Relaxed structures from a DFT study of the reaction SiHCl3(g) → SiHCl2* + Cl* (dissociative adsorption) at the two atoms of one dimer (bare Si and bare Si) on otherwise H-covered Si(001)-2×1, with one P atom in the nearest like top site that isn't bonded to the site

They can include metastable forms and reference structures, such as a clean host or a free molecule. Learned potentials proposed many of the starting structures, and made any amorphous part.

A slab (Cl3H46PSi112), relaxed in r2SCAN+rVV10 with the first 64 atoms held:
162
Lattice="15.3748 0 0 0 15.3748 0 0 0 27.5" pbc="T T F"
H 1.922 0.789 6
H 5.766 0.789 6
H 9.609 0.789 6
H 13.453 0.789 6
H 1.922 3.055 6
H 5.766 3.055 6
H 9.609 3.055 6
H 13.453 3.055 6
H 1.922 4.633 6
H 5.766 4.633 6
H 9.609 4.633 6
H 13.453 4.633 6
H 1.922 6.899 6
H 5.766 6.899 6
H 9.609 6.899 6
H 13.453 6.899 6
H 1.922 8.476 6
H 5.766 8.476 6
H 9.609 8.476 6
H 13.453 8.476 6
H 1.922 10.742 6
H 5.766 10.742 6
H 9.609 10.742 6
H 13.453 10.742 6
H 1.922 12.32 6
H 5.766 12.32 6
H 9.609 12.32 6
H 13.453 12.32 6
H 1.922 14.586 6
H 5.766 14.586 6
H 9.609 14.586 6
H 13.453 14.586 6
Si 1.922 1.922 6.968
Si 5.766 1.922 6.968
Si 9.609 1.922 6.968
Si 13.453 1.922 6.968
Si 1.922 5.766 6.968
Si 5.766 5.766 6.968
Si 9.609 5.766 6.968
Si 13.453 5.766 6.968
Si 1.922 9.609 6.968
Si 5.766 9.609 6.968
Si 9.609 9.609 6.968
Si 13.453 9.609 6.968
Si 1.922 13.453 6.968
Si 5.766 13.453 6.968
Si 9.609 13.453 6.968
Si 13.453 13.453 6.968
Si 0 1.922 8.327
Si 3.844 1.922 8.327
Si 7.687 1.922 8.327
Si 11.531 1.922 8.327
Si 0 5.766 8.327
Si 3.844 5.766 8.327
Si 7.687 5.766 8.327
Si 11.531 5.766 8.327
Si 0 9.609 8.327
Si 3.844 9.609 8.327
Si 7.687 9.609 8.327
Si 11.531 9.609 8.327
Si 0 13.453 8.327
Si 3.844 13.453 8.327
Si 7.687 13.453 8.327
Si 11.531 13.453 8.327
Si 3.882 0.003 9.691
Si 7.653 -0.001 9.682
Si 11.571 -0.001 9.68
Si 15.343 0.001 9.687
Si 3.869 3.844 9.681
Si 7.643 3.841 9.673
Si 11.573 3.842 9.672
Si 15.339 3.845 9.688
Si 3.882 7.684 9.692
Si 7.66 7.688 9.686
Si 11.573 7.69 9.684
Si 15.34 7.686 9.69
Si 3.873 11.531 9.685
Si 7.647 11.533 9.68
Si 11.561 11.532 9.684
Si 15.335 11.53 9.688
Si 9.609 3.832 10.914
Si 9.599 11.541 10.948
Si 9.612 15.363 10.942
Si 1.924 0.002 10.962
Si 1.919 3.845 10.962
Si 1.924 7.685 10.963
Si 9.618 7.703 10.955
Si 1.918 11.531 10.959
Si 5.775 0.009 11.139
Si 13.453 0.004 11.131
Si 5.756 3.842 11.118
Si 13.447 3.849 11.132
Si 5.78 7.677 11.14
Si 13.451 7.684 11.142
Si 5.764 11.532 11.128
Si 13.444 11.526 11.135
Si 9.62 1.918 12.229
Si 9.648 5.754 12.223
Si 1.924 1.924 12.279
Si 1.924 5.764 12.283
Si 1.918 9.61 12.276
Si 9.634 9.625 12.277
Si 1.922 13.453 12.276
Si 9.612 13.455 12.271
Si 5.778 1.944 12.544
Si 13.446 1.931 12.533
Si 5.773 5.743 12.544
Si 5.761 9.605 12.531
Si 13.434 9.606 12.547
Si 5.767 13.455 12.531
Si 13.451 13.454 12.53
Si 13.43 5.758 12.551
Si 7.847 1.998 13.742
Si 7.846 5.625 13.729
Si 0.108 1.925 13.772
Si 3.738 1.928 13.777
Si 11.397 1.926 13.752
Si 0.101 5.762 13.77
Si 3.736 5.76 13.787
Si 11.381 5.809 13.791
Si 0.102 9.611 13.767
Si 3.729 9.609 13.774
Si 7.792 9.633 13.775
Si 11.406 9.561 13.809
Si 0.109 13.453 13.77
Si 3.735 13.453 13.771
Si 7.801 13.478 13.764
Si 11.42 13.453 13.77
Si 8.746 7.631 14.552
Si 10.686 3.85 14.926
Si 0.718 0.001 14.988
Si 3.127 0.001 14.99
Si 8.401 0.049 14.977
Si 10.807 0.007 14.979
Si 0.713 3.845 14.996
Si 3.121 3.841 15.006
Si 0.702 7.687 14.984
Si 3.106 7.688 14.986
Si 0.715 11.53 14.99
Si 3.124 11.533 14.993
Si 10.837 11.524 14.992
Si 8.43 11.558 14.996
P 8.34 3.827 15.061
Si 10.952 7.676 15.191
H 0.185 0 16.383
H 7.858 0.049 16.368
H 11.347 0.024 16.371
H 0.173 3.842 16.388
H 3.657 3.841 16.399
H 11.124 3.826 16.351
H 0.177 7.688 16.381
H 3.606 7.699 16.392
H 5.914 9.298 16.396
H 0.182 11.531 16.385
H 3.664 11.528 16.386
H 11.352 11.548 16.393
H 7.866 11.563 16.376
H 3.661 15.373 16.384
Cl 6.4 6.551 17.122
Si 6.28 8.53 17.594
Cl 8.099 9.134 18.263
Cl 4.889 8.813 19.041

A slab (Cl3H46PSi112), relaxed in r2SCAN+rVV10 with the first 64 atoms held:
162
Lattice="15.3748 0 0 0 15.3748 0 0 0 27.5" pbc="T T F"
H 1.922 0.789 6
H 5.766 0.789 6
H 9.609 0.789 6
H 13.453 0.789 6
H 1.922 3.055 6
H 5.766 3.055 6
H 9.609 3.055 6
H 13.453 3.055 6
H 1.922 4.633 6
H 5.766 4.633 6
H 9.609 4.633 6
H 13.453 4.633 6
H 1.922 6.899 6
H 5.766 6.899 6
H 9.609 6.899 6
H 13.453 6.899 6
H 1.922 8.476 6
H 5.766 8.476 6
H 9.609 8.476 6
H 13.453 8.476 6
H 1.922 10.742 6
H 5.766 10.742 6
H 9.609 10.742 6
H 13.453 10.742 6
H 1.922 12.32 6
H 5.766 12.32 6
H 9.609 12.32 6
H 13.453 12.32 6
H 1.922 14.586 6
H 5.766 14.586 6
H 9.609 14.586 6
H 13.453 14.586 6
Si 1.922 1.922 6.968
Si 5.766 1.922 6.968
Si 9.609 1.922 6.968
Si 13.453 1.922 6.968
Si 1.922 5.766 6.968
Si 5.766 5.766 6.968
Si 9.609 5.766 6.968
Si 13.453 5.766 6.968
Si 1.922 9.609 6.968
Si 5.766 9.609 6.968
Si 9.609 9.609 6.968
Si 13.453 9.609 6.968
Si 1.922 13.453 6.968
Si 5.766 13.453 6.968
Si 9.609 13.453 6.968
Si 13.453 13.453 6.968
Si 0 1.922 8.327
Si 3.844 1.922 8.327
Si 7.687 1.922 8.327
Si 11.531 1.922 8.327
Si 0 5.766 8.327
Si 3.844 5.766 8.327
Si 7.687 5.766 8.327
Si 11.531 5.766 8.327
Si 0 9.609 8.327
Si 3.844 9.609 8.327
Si 7.687 9.609 8.327
Si 11.531 9.609 8.327
Si 0 13.453 8.327
Si 3.844 13.453 8.327
Si 7.687 13.453 8.327
Si 11.531 13.453 8.327
Si 3.882 0.002 9.69
Si 7.653 -0.001 9.681
Si 15.343 0.001 9.686
Si 3.866 3.844 9.681
Si 7.644 3.841 9.671
Si 11.572 3.844 9.675
Si 15.337 3.846 9.688
Si 3.881 7.683 9.692
Si 7.662 7.688 9.687
Si 11.573 7.689 9.687
Si 15.339 7.685 9.691
Si 3.873 11.532 9.684
Si 7.648 11.534 9.678
Si 11.564 11.532 9.684
Si 15.336 11.53 9.687
Si 11.57 15.373 9.681
Si 9.606 3.836 10.919
Si 9.601 11.545 10.945
Si 9.611 15.361 10.943
Si 1.924 0.001 10.959
Si 1.917 3.846 10.963
Si 1.922 7.684 10.963
Si 9.618 7.702 10.96
Si 1.919 11.531 10.958
Si 5.776 0.006 11.138
Si 13.453 0.004 11.131
Si 5.756 3.838 11.113
Si 13.448 3.852 11.137
Si 5.781 7.677 11.138
Si 13.452 7.681 11.147
Si 5.764 11.535 11.122
Si 13.448 11.527 11.136
Si 9.618 1.918 12.228
Si 9.642 5.755 12.236
Si 1.925 1.922 12.276
Si 1.917 5.764 12.286
Si 1.921 9.609 12.274
Si 9.631 9.63 12.272
Si 1.922 13.453 12.275
Si 9.61 13.455 12.274
Si 5.778 1.94 12.539
Si 13.448 1.931 12.533
Si 5.769 5.739 12.535
Si 5.759 9.611 12.521
Si 13.444 9.606 12.548
Si 5.768 13.454 12.533
Si 13.452 13.455 12.53
Si 13.434 5.759 12.565
Si 11.396 1.923 13.749
Si 7.844 1.992 13.739
Si 7.83 5.618 13.74
Si 0.11 1.923 13.769
Si 3.74 1.924 13.771
Si 0.106 5.766 13.792
Si 3.737 5.759 13.775
Si 11.382 5.796 13.802
Si 0.111 9.608 13.771
Si 3.734 9.611 13.768
Si 7.786 9.645 13.762
Si 11.411 9.578 13.798
Si 0.11 13.453 13.77
Si 3.735 13.453 13.768
Si 7.8 13.474 13.772
Si 11.421 13.456 13.769
Si 8.708 7.64 14.544
Si 10.674 3.837 14.93
Si 0.72 0.001 14.988
Si 3.129 0.001 14.988
Si 8.401 0.048 14.979
Si 10.806 0.008 14.98
Si 0.726 3.836 14.997
Si 3.13 3.839 14.996
Si 0.73 7.694 14.998
Si 3.138 7.688 14.988
Si 0.718 11.53 14.99
Si 3.126 11.533 14.989
Si 10.839 11.53 14.993
Si 8.433 11.552 15.004
P 8.332 3.817 15.065
Si 10.914 7.689 15.138
H 0.187 0.001 16.382
H 3.664 -0.001 16.381
H 11.348 0.027 16.371
H 7.859 0.053 16.371
H 0.209 3.809 16.396
H 3.668 3.839 16.388
H 11.101 3.786 16.358
H 0.217 7.716 16.398
H 3.679 7.693 16.38
H 0.184 11.53 16.384
H 3.666 11.531 16.381
H 7.881 11.531 16.39
H 11.36 11.548 16.392
Cl 13.441 5.673 17.334
H 10.634 6.01 17.937
Si 11.932 6.285 18.559
Cl 12.133 8.269 18.939
Cl 12.067 5.254 20.306

A slab (Cl3H46PSi112), relaxed in r2SCAN+rVV10 with the first 64 atoms held:
162
Lattice="15.3748 0 0 0 15.3748 0 0 0 27.5" pbc="T T F"
H 1.922 0.789 6
H 5.766 0.789 6
H 9.609 0.789 6
H 13.453 0.789 6
H 1.922 3.055 6
H 5.766 3.055 6
H 9.609 3.055 6
H 13.453 3.055 6
H 1.922 4.633 6
H 5.766 4.633 6
H 9.609 4.633 6
H 13.453 4.633 6
H 1.922 6.899 6
H 5.766 6.899 6
H 9.609 6.899 6
H 13.453 6.899 6
H 1.922 8.476 6
H 5.766 8.476 6
H 9.609 8.476 6
H 13.453 8.476 6
H 1.922 10.742 6
H 5.766 10.742 6
H 9.609 10.742 6
H 13.453 10.742 6
H 1.922 12.32 6
H 5.766 12.32 6
H 9.609 12.32 6
H 13.453 12.32 6
H 1.922 14.586 6
H 5.766 14.586 6
H 9.609 14.586 6
H 13.453 14.586 6
Si 1.922 1.922 6.968
Si 5.766 1.922 6.968
Si 9.609 1.922 6.968
Si 13.453 1.922 6.968
Si 1.922 5.766 6.968
Si 5.766 5.766 6.968
Si 9.609 5.766 6.968
Si 13.453 5.766 6.968
Si 1.922 9.609 6.968
Si 5.766 9.609 6.968
Si 9.609 9.609 6.968
Si 13.453 9.609 6.968
Si 1.922 13.453 6.968
Si 5.766 13.453 6.968
Si 9.609 13.453 6.968
Si 13.453 13.453 6.968
Si 0 1.922 8.327
Si 3.844 1.922 8.327
Si 7.687 1.922 8.327
Si 11.531 1.922 8.327
Si 0 5.766 8.327
Si 3.844 5.766 8.327
Si 7.687 5.766 8.327
Si 11.531 5.766 8.327
Si 0 9.609 8.327
Si 3.844 9.609 8.327
Si 7.687 9.609 8.327
Si 11.531 9.609 8.327
Si 0 13.453 8.327
Si 3.844 13.453 8.327
Si 7.687 13.453 8.327
Si 11.531 13.453 8.327
Si 3.882 0.003 9.691
Si 7.653 -0.001 9.682
Si 15.342 0.001 9.686
Si 3.868 3.844 9.681
Si 7.645 3.842 9.674
Si 11.571 3.844 9.675
Si 15.337 3.846 9.689
Si 3.881 7.683 9.691
Si 7.659 7.688 9.684
Si 11.574 7.689 9.683
Si 15.34 7.685 9.689
Si 3.873 11.531 9.685
Si 7.649 11.533 9.68
Si 11.564 11.532 9.684
Si 15.336 11.53 9.688
Si 11.569 15.373 9.682
Si 9.608 3.836 10.922
Si 9.618 7.703 10.95
Si 9.603 11.545 10.947
Si 9.61 15.362 10.945
Si 1.923 0.001 10.961
Si 1.918 3.845 10.962
Si 1.923 7.685 10.962
Si 1.919 11.53 10.96
Si 5.776 0.007 11.14
Si 13.452 0.004 11.131
Si 5.756 3.839 11.115
Si 13.446 3.852 11.136
Si 5.779 7.675 11.136
Si 13.452 7.683 11.142
Si 5.764 11.533 11.125
Si 13.446 11.524 11.137
Si 9.618 1.918 12.231
Si 9.648 5.761 12.23
Si 1.923 1.923 12.278
Si 1.921 5.765 12.281
Si 1.92 9.608 12.277
Si 9.64 9.626 12.263
Si 1.921 13.453 12.275
Si 9.609 13.455 12.277
Si 5.778 1.942 12.543
Si 13.445 1.931 12.533
Si 5.771 5.741 12.538
Si 5.76 9.605 12.522
Si 13.436 9.602 12.548
Si 5.768 13.453 12.534
Si 13.451 13.455 12.529
Si 13.426 5.763 12.559
Si 7.846 1.998 13.743
Si 7.839 5.626 13.731
Si 7.798 9.628 13.746
Si 0.107 1.924 13.771
Si 3.737 1.926 13.775
Si 11.396 1.928 13.752
Si 0.103 5.766 13.775
Si 3.736 5.759 13.779
Si 11.376 5.821 13.802
Si 0.106 9.606 13.771
Si 3.734 9.608 13.772
Si 11.404 9.551 13.802
Si 0.109 13.452 13.769
Si 3.734 13.453 13.768
Si 7.799 13.469 13.776
Si 11.421 13.453 13.771
Si 8.724 7.634 14.576
Si 10.683 3.853 14.925
Si 0.718 0.001 14.987
Si 3.127 0.001 14.989
Si 8.401 0.048 14.981
Si 10.807 0.008 14.98
Si 0.714 3.844 14.995
Si 3.121 3.841 15
Si 0.721 7.687 14.993
Si 3.13 7.686 14.992
Si 0.717 11.529 14.988
Si 3.126 11.532 14.989
Si 8.435 11.536 14.994
Si 10.841 11.516 14.982
P 8.336 3.828 15.064
Si 10.955 7.686 15.217
H 11.124 3.817 16.349
H 0.185 -0.001 16.382
H 11.347 0.025 16.372
H 7.862 0.053 16.373
H 0.176 3.84 16.387
H 3.658 3.842 16.393
H 0.192 7.688 16.389
H 3.666 7.69 16.386
H 0.185 11.532 16.383
H 3.663 11.532 16.383
H 7.884 11.506 16.382
H 11.355 11.535 16.384
H 3.661 15.373 16.383
Cl 7.097 7.68 17.125
H 9.598 8.595 18.23
Cl 9.443 5.707 18.391
Si 8.615 7.547 18.511
Cl 7.794 7.822 20.344
